Relaxed surfaces of MnCo3Ge2 (P-3m1)

Miller indices refer to the conventional cell with roughly a = 4.1 Å, c = 10.1 Å. A slab's termination, or an adsorbate's site, needn't be the most stable one. Unless it was free, the lattice is the bulk crystal's, which may come from another functional.

A (11-20) slab with O added as an adsorbate (30 Co, 20 Ge, 10 Mn and 1 O atoms, net moment 56.7 μB), relaxed in RPBE with the first 36 atoms held:
61
Lattice="7.0895 0 0 0 10.2204 0 0 0 22.4662" pbc="T T F"
Ge 1.026 3.31 5.741
Ge 3.545 5.11 5.685
Ge 6.063 6.911 5.741
Ge 3.545 0 5.845
Mn 5.871 1.704 5.82
Mn 1.218 8.516 5.82
Co 1.245 0.888 5.999
Co 3.404 2.665 5.974
Co 3.685 7.556 5.974
Co 5.845 9.333 5.999
Co 5.899 4.384 6.105
Co 1.191 5.836 6.105
Ge 0 0 7.892
Co 4.711 0.813 7.943
Co 7.072 2.575 7.945
Ge 4.691 3.278 7.9
Ge 2.399 6.942 7.9
Co 0.017 7.645 7.945
Co 2.378 9.408 7.943
Mn 2.36 1.716 7.952
Ge 0 5.11 8.017
Mn 4.73 8.505 7.952
Co 2.359 4.275 8.057
Co 4.73 5.945 8.057
Ge 3.545 0 9.983
Co 1.174 0.784 9.983
Mn 5.902 1.702 9.983
Co 3.568 2.585 9.983
Ge 1.183 3.203 9.983
Co 5.919 4.262 9.983
Ge 3.545 5.11 9.983
Co 1.171 5.958 9.983
Ge 5.907 7.017 9.983
Co 3.522 7.636 9.983
Mn 1.188 8.518 9.983
Co 5.916 9.437 9.983
Co 2.359 4.271 11.918
Ge 7.088 5.116 11.943
Co 4.73 5.946 11.915
Co 4.715 0.816 12.045
Mn 2.347 1.705 12.028
Co 7.055 2.558 12.034
Co 0.025 7.658 12.031
Mn 4.745 8.512 12.026
Co 2.375 9.405 12.03
Ge 0 10.213 11.997
Ge 4.686 3.268 12.085
Ge 2.413 6.944 12.063
Co 1.198 5.86 13.85
Co 5.908 4.392 13.859
Co 1.15 0.826 14.009
Co 3.385 2.62 14.012
Co 3.714 7.594 14.002
Co 5.932 9.389 14.01
Ge 3.508 10.217 14.101
Mn 5.839 1.733 14.227
Ge 1.054 3.335 14.166
Ge 3.555 5.113 14.243
Ge 6.081 6.937 14.234
Mn 1.273 8.455 14.181
O 6.776 0.426 15.197

A (11-20) slab with O added as an adsorbate (30 Co, 20 Ge, 10 Mn and 1 O atoms, net moment 56.8 μB), relaxed in RPBE with the first 36 atoms held:
61
Lattice="7.0895 0 0 0 10.2204 0 0 0 22.4662" pbc="T T F"
Ge 1.026 3.31 5.741
Ge 3.545 5.11 5.685
Ge 6.063 6.911 5.741
Ge 3.545 0 5.845
Mn 5.871 1.704 5.82
Mn 1.218 8.516 5.82
Co 1.245 0.888 5.999
Co 3.404 2.665 5.974
Co 3.685 7.556 5.974
Co 5.845 9.333 5.999
Co 5.899 4.384 6.105
Co 1.191 5.836 6.105
Ge 0 0 7.892
Co 4.711 0.813 7.943
Co 7.072 2.575 7.945
Ge 4.691 3.278 7.9
Ge 2.399 6.942 7.9
Co 0.017 7.645 7.945
Co 2.378 9.408 7.943
Mn 2.36 1.716 7.952
Ge 0 5.11 8.017
Mn 4.73 8.505 7.952
Co 2.359 4.275 8.057
Co 4.73 5.945 8.057
Ge 3.545 0 9.983
Co 1.174 0.784 9.983
Mn 5.902 1.702 9.983
Co 3.568 2.585 9.983
Ge 1.183 3.203 9.983
Co 5.919 4.262 9.983
Ge 3.545 5.11 9.983
Co 1.171 5.958 9.983
Ge 5.907 7.017 9.983
Co 3.522 7.636 9.983
Mn 1.188 8.518 9.983
Co 5.916 9.437 9.983
Co 2.358 4.279 11.914
Co 4.732 5.941 11.914
Ge 0 0 12.014
Co 4.743 0.798 12.046
Mn 2.39 1.724 12.015
Co 7.088 2.53 12.043
Ge 0 5.11 11.953
Co 0.001 7.69 12.043
Mn 4.699 8.496 12.015
Co 2.346 9.422 12.046
Ge 4.72 3.258 12.051
Ge 2.369 6.963 12.051
Co 5.896 4.331 13.852
Co 1.194 5.89 13.852
Co 1.356 0.98 14.035
Co 3.481 2.673 13.984
Co 3.609 7.547 13.984
Co 5.733 9.241 14.035
Ge 3.545 0 14.097
Ge 1.097 3.385 14.168
Ge 5.992 6.835 14.168
Mn 5.957 1.606 14.265
Ge 3.545 5.11 14.306
Mn 1.132 8.615 14.265
O 0 0 15.011

A (11-20) slab (30 Co, 20 Ge and 10 Mn atoms, net moment 56.7 μB), relaxed in RPBE with the first 36 atoms held:
60
Lattice="7.0895 0 0 0 10.2204 0 0 0 22.4662" pbc="T T F"
Ge 1.026 3.31 5.741
Ge 3.545 5.11 5.685
Ge 6.063 6.911 5.741
Ge 3.545 0 5.845
Mn 5.871 1.704 5.82
Mn 1.218 8.516 5.82
Co 1.245 0.888 5.999
Co 3.404 2.665 5.974
Co 3.685 7.556 5.974
Co 5.845 9.333 5.999
Co 5.899 4.384 6.105
Co 1.191 5.836 6.105
Ge 0 0 7.892
Co 4.711 0.813 7.943
Co 7.072 2.575 7.945
Ge 4.691 3.278 7.9
Ge 2.399 6.942 7.9
Co 0.017 7.645 7.945
Co 2.378 9.408 7.943
Mn 2.36 1.716 7.952
Ge 0 5.11 8.017
Mn 4.73 8.505 7.952
Co 2.359 4.275 8.057
Co 4.73 5.945 8.057
Ge 3.545 0 9.983
Co 1.174 0.784 9.983
Mn 5.902 1.702 9.983
Co 3.568 2.585 9.983
Ge 1.183 3.203 9.983
Co 5.919 4.262 9.983
Ge 3.545 5.11 9.983
Co 1.171 5.958 9.983
Ge 5.907 7.017 9.983
Co 3.522 7.636 9.983
Mn 1.188 8.518 9.983
Co 5.916 9.437 9.983
Co 2.361 4.272 11.911
Ge 0 5.11 11.945
Co 4.729 5.948 11.911
Co 4.711 0.812 12.024
Mn 2.361 1.714 12.013
Co 7.074 2.57 12.021
Co 0.015 7.651 12.021
Mn 4.728 8.506 12.013
Co 2.378 9.409 12.024
Ge 0 0 12.076
Ge 4.693 3.276 12.063
Ge 2.396 6.945 12.063
Co 5.899 4.381 13.856
Co 1.191 5.839 13.856
Co 1.245 0.889 13.967
Co 3.409 2.661 13.99
Co 3.68 7.559 13.99
Co 5.844 9.331 13.967
Ge 3.545 0 14.121
Mn 5.874 1.703 14.145
Mn 1.216 8.518 14.145
Ge 1.031 3.312 14.22
Ge 6.058 6.908 14.22
Ge 3.545 5.11 14.266
